Relaxed structures from a DFT study of an adlayer of Me-amd on Ni-terminated δ-Ni2Si(100) (axes b < a < c)

They can include metastable forms and reference structures, such as a clean host or a free molecule. Learned potentials proposed many of the starting structures, and made any amorphous part.

A slab (C20H45N10Ni48Si24), relaxed in rev-vdW-DF2 with the first 32 atoms held:
147
Lattice="10.2355 0 0 -0.551 10.2207 0 0 0 25" pbc="T T F"
Ni 0.311 1.679 6
Ni 7.85 4.234 6
Ni 5.154 6.789 6
Ni 2.457 9.344 6
Ni 4.737 0.949 6.646
Ni 2.041 3.504 6.646
Ni 9.58 6.059 6.646
Ni 6.883 8.614 6.646
Si 9.008 0.055 6.872
Si 6.311 2.61 6.872
Si 3.615 5.165 6.872
Si 0.918 7.72 6.872
Si 2.542 1.332 7.232
Si -0.155 3.887 7.232
Si 7.384 6.443 7.232
Si 4.687 8.998 7.232
Ni 8.507 2.226 7.459
Ni 5.81 4.782 7.459
Ni 3.114 7.337 7.459
Ni 0.417 9.892 7.459
Ni 6.777 0.401 8.104
Ni 4.081 2.956 8.104
Ni 1.384 5.511 8.104
Ni 8.923 8.067 8.104
Ni 0.762 2.154 8.508
Ni 8.3 4.709 8.508
Ni 5.604 7.264 8.508
Ni 2.907 9.819 8.508
Ni 9.268 0.329 9.154
Ni 6.571 2.884 9.154
Ni 3.874 5.439 9.154
Ni 1.178 7.994 9.154
Si 2.293 3.756 9.281
Si 9.802 6.332 9.304
Si 4.994 1.22 9.375
Si 7.158 8.866 9.428
Si 6.053 5.063 9.732
Si 3.349 7.625 9.718
Si 0.667 10.156 9.732
Si 8.74 2.443 9.791
Ni 0.092 4.149 9.878
Ni 4.954 9.277 9.902
Ni 2.785 1.58 9.98
Ni 7.598 6.665 10.06
Ni 4.492 3.409 10.483
Ni 9.315 8.461 10.514
Ni 1.854 6.001 10.564
Ni 7.219 0.725 10.778
Ni 7.945 4.316 11.03
Ni 5.07 6.942 11.021
Ni 0.41 1.77 11.063
Ni 2.597 9.388 11.051
Ni 2.054 3.533 11.515
Ni 9.649 6.019 11.545
Ni 4.766 0.96 11.654
Ni 6.945 8.479 11.704
Si 6.286 2.668 11.888
Ni 5.85 4.904 12.047
Si 3.579 5.241 12.012
Si 0.966 7.68 11.982
Ni 0.432 9.878 12.01
Ni 8.518 2.244 12.134
Si -0.095 3.906 12.204
Si 4.761 9.035 12.207
Si 8.418 10.172 12.408
Si 2.572 1.384 12.452
Ni 3.128 7.414 12.612
Si 7.678 6.153 12.724
Ni 4.129 3.132 12.784
Ni 9.092 7.993 12.885
Ni 1.42 5.521 12.967
Ni 6.219 10.132 13.577
H 6.284 7.78 13.934
H 8.195 2.313 14.024
H 0.623 9.816 14.08
N 8.781 0.274 14.255
N 2.381 1.279 14.286
H 3.421 9.705 14.412
H 5.737 2.036 14.495
H 9.909 2.075 14.503
N 7.107 5.931 14.479
N 2.879 7.69 14.496
C 8.888 1.679 14.626
N 3.645 3.155 14.607
H 5.112 6.675 14.64
C 6.154 7.016 14.717
N 8.976 8.377 14.745
N 1.702 5.733 14.832
C 1.541 0.266 14.877
H 3.971 5.152 15.037
C 2.934 2.191 15.128
C 3.538 8.839 15.073
H 0.63 4.003 15.228
H 5.394 4.12 15.15
H 9.618 6.458 15.206
H 4.606 8.661 15.205
C 8.616 9.55 15.191
C 2.38 6.774 15.324
H 0.693 0.728 15.382
C 4.322 4.17 15.369
C 5.992 1.786 15.534
N 6.294 0.373 15.628
H 8.557 1.84 15.649
N 8.434 4.357 15.617
C 7.444 5.199 15.602
H 1.513 9.856 15.606
C 9.437 7.403 15.715
H 6.32 7.54 15.668
H 6.811 2.461 15.826
C 1.185 4.769 15.777
H 3.162 9.111 16.071
H 5.131 2.055 16.151
H 0.145 7.744 16.173
H 1.98 4.292 16.365
H 4.184 4.097 16.459
H 0.493 5.236 16.493
H 8.707 7.251 16.526
C 2.721 1.973 16.606
H 5.702 5.968 16.718
C 8.689 9.838 16.666
H 9.687 3.196 16.838
C 2.648 6.908 16.811
H 8.97 0.643 16.929
H 3.113 0.983 16.888
H 1.65 1.985 16.86
C 8.775 3.805 16.919
C 6.655 5.463 16.875
C 5.694 10.107 16.895
H 3.68 7.25 16.976
H 9.703 9.634 17.046
H 3.226 2.722 17.223
N 5.767 8.819 17.179
H 7.989 9.165 17.183
H 2.496 5.964 17.342
H 1.986 7.656 17.281
H 7.993 3.153 17.352
H 6.467 4.514 17.398
H 7.246 6.093 17.56
H 8.977 4.584 17.68
H 6.368 1.902 17.82
C 6.122 0.866 18.068
H 5.101 0.858 18.486
H 5.569 7.314 18.61
C 5.656 8.41 18.56
H 6.792 0.549 18.88
H 4.772 8.821 19.091
H 6.541 8.679 19.183

A slab (C20H45N10Ni48Si24), relaxed in rev-vdW-DF2 with the first 32 atoms held:
147
Lattice="10.2355 0 0 -0.551 10.2207 0 0 0 25" pbc="T T F"
Ni 0.311 1.679 6
Ni 7.85 4.234 6
Ni 5.154 6.789 6
Ni 2.457 9.344 6
Ni 4.737 0.949 6.646
Ni 2.041 3.504 6.646
Ni 9.58 6.059 6.646
Ni 6.883 8.614 6.646
Si 9.008 0.055 6.872
Si 6.311 2.61 6.872
Si 3.615 5.165 6.872
Si 0.918 7.72 6.872
Si 2.542 1.332 7.232
Si -0.155 3.887 7.232
Si 7.384 6.443 7.232
Si 4.687 8.998 7.232
Ni 8.507 2.226 7.459
Ni 5.81 4.782 7.459
Ni 3.114 7.337 7.459
Ni 0.417 9.892 7.459
Ni 6.777 0.401 8.104
Ni 4.081 2.956 8.104
Ni 1.384 5.511 8.104
Ni 8.923 8.067 8.104
Ni 0.762 2.154 8.508
Ni 8.3 4.709 8.508
Ni 5.604 7.264 8.508
Ni 2.907 9.819 8.508
Ni 9.268 0.329 9.154
Ni 6.571 2.884 9.154
Ni 3.874 5.439 9.154
Ni 1.178 7.994 9.154
Si 4.979 1.215 9.283
Si 9.844 6.31 9.329
Si 2.296 3.774 9.417
Si 7.134 8.89 9.363
Si 8.753 2.482 9.75
Si 6.061 5.041 9.764
Si 3.35 7.588 9.768
Si 0.65 10.151 9.752
Ni 2.792 1.604 9.935
Ni 7.631 6.699 9.867
Ni 4.921 9.254 9.915
Ni 0.095 4.128 9.984
Ni 1.8 5.945 10.547
Ni 7.154 0.808 10.579
Ni 4.536 3.486 10.604
Ni 9.295 8.448 10.604
Ni 0.379 1.765 11.042
Ni 7.875 4.312 11.041
Ni 5.222 6.808 11.003
Ni 2.573 9.497 10.954
Ni 4.79 1.105 11.55
Ni 9.593 5.997 11.569
Ni 6.803 8.612 11.638
Ni 2.057 3.371 11.688
Si 3.59 5.169 12.045
Si 8.415 10.19 11.981
Ni 8.495 2.196 12.065
Si 6.307 2.686 12.057
Ni 3.081 7.402 12.136
Si 0.848 7.687 12.095
Ni 0.437 9.895 12.068
Si 7.479 6.516 12.157
Si 4.653 9.226 12.263
Si 2.783 1.1 12.531
Si -0.11 3.85 12.479
Ni 5.883 4.875 12.544
Ni 1.417 5.563 12.87
Ni 4.103 3.133 13.049
Ni 6.838 0.442 13.112
Ni 9.032 8.007 13.168
H 5.419 7.244 13.727
N 3.931 8.684 13.872
H 8.624 1.982 14.052
N 2.935 0.229 14.225
H 9.992 0.268 14.32
N 9.899 3.632 14.297
H 4.834 1.737 14.434
H 8.15 5.48 14.41
N 6.103 5.005 14.452
C 4.809 7.693 14.51
H 7.781 9.979 14.602
H 1.374 1.532 14.704
N 0.987 5.454 14.705
C 3.145 9.445 14.68
C 8.906 2.72 14.828
N 4.05 4.013 14.818
H 4.211 6.886 14.942
H 6.195 2.695 15.028
C 8.801 9.921 15.013
N 6.405 0.572 15.121
H 7.987 3.244 15.124
C 7.276 5.615 15.059
H 1.279 7.448 15.139
N 9.202 8.537 15.114
C 1.978 0.755 15.192
C 5.618 1.778 15.208
C 0.251 4.484 15.182
H 7.167 6.699 15.232
H 2.219 3.186 15.253
C 5.095 4.707 15.27
H 5.475 8.156 15.259
H 2.686 6.399 15.446
C 1.595 6.47 15.527
H 0.771 10.163 15.504
H 9.28 2.142 15.682
C 3.054 3.629 15.788
H 9.306 0.226 15.975
H 7.527 5.16 16.026
H 2.469 1.182 16.075
H 5.085 1.883 16.166
C 3.114 9.158 16.16
C 6.723 0.107 16.378
H 2.676 4.471 16.379
C 9.327 8.116 16.422
H 3.813 8.37 16.441
H 3.445 2.887 16.512
H 2.107 8.882 16.498
C 0.095 4.151 16.637
H 1.308 6.421 16.586
N 6.392 9.066 16.624
C 5.17 5.115 16.726
H 3.402 10.068 16.711
H 0.469 3.128 16.813
N 9.118 6.883 16.796
H 9.277 4.174 16.936
H 5.769 6.022 16.854
H 4.175 5.302 17.149
H -0.082 10.074 17.136
H 6.999 2.143 17.164
H 5.633 4.313 17.329
H 0.652 4.829 17.283
C 6.819 1.122 17.521
C -0.43 9.105 17.497
H 6.736 7.547 18.001
H 0.404 8.637 18.046
C 6.418 8.598 17.986
H 7.652 0.841 18.182
H 5.913 1.136 18.152
C 9.249 6.575 18.205
H 9.021 9.3 18.242
H 8.784 5.598 18.41
H 5.408 8.645 18.448
H 0.071 6.497 18.548
H 7.087 9.149 18.679
H 8.769 7.303 18.882
